Relaxed structures from a DFT study of the gas-phase ligand exchange Ti(CH3)Cl3 + BH3 → TiHCl3 + BH2CH3

They can include metastable forms and fragments. Learned potentials proposed many of the starting structures.

The products' complex (1 B, 1 C, 3 Cl, 6 H and 1 Ti atoms, singlet), relaxed in ωB97X-D3(BJ):
12
pbc="F F F"
Ti 1.61 0.488 0.267
C -1.875 -0.567 -0.311
H -2.351 -0.901 0.624
H -1.925 -1.402 -1.028
H -2.479 0.259 -0.718
Cl 2.114 0.259 2.372
Cl 1.856 2.573 -0.304
Cl 2.967 -0.734 -0.915
B -0.389 -0.118 -0.064
H -0.202 0.84 0.745
H 0.266 0.289 -1.071
H 0.407 -0.986 0.404

The reactants' complex (1 B, 1 C, 3 Cl, 6 H and 1 Ti atoms, singlet), relaxed in ωB97X-D3(BJ):
12
pbc="F F F"
Ti 0.517 0.683 0.27
C -1.513 0.551 0.082
H -1.951 -0.201 0.752
H -1.81 1.563 0.409
H -1.832 0.386 -0.956
Cl 0.918 2.35 -1.075
Cl 0.67 1.168 2.389
Cl 2.575 -0.632 -0.031
B 0.884 -1.421 -0.424
H 0.906 -2.546 -0.806
H 0.387 -0.629 -1.245
H 0.25 -1.272 0.637
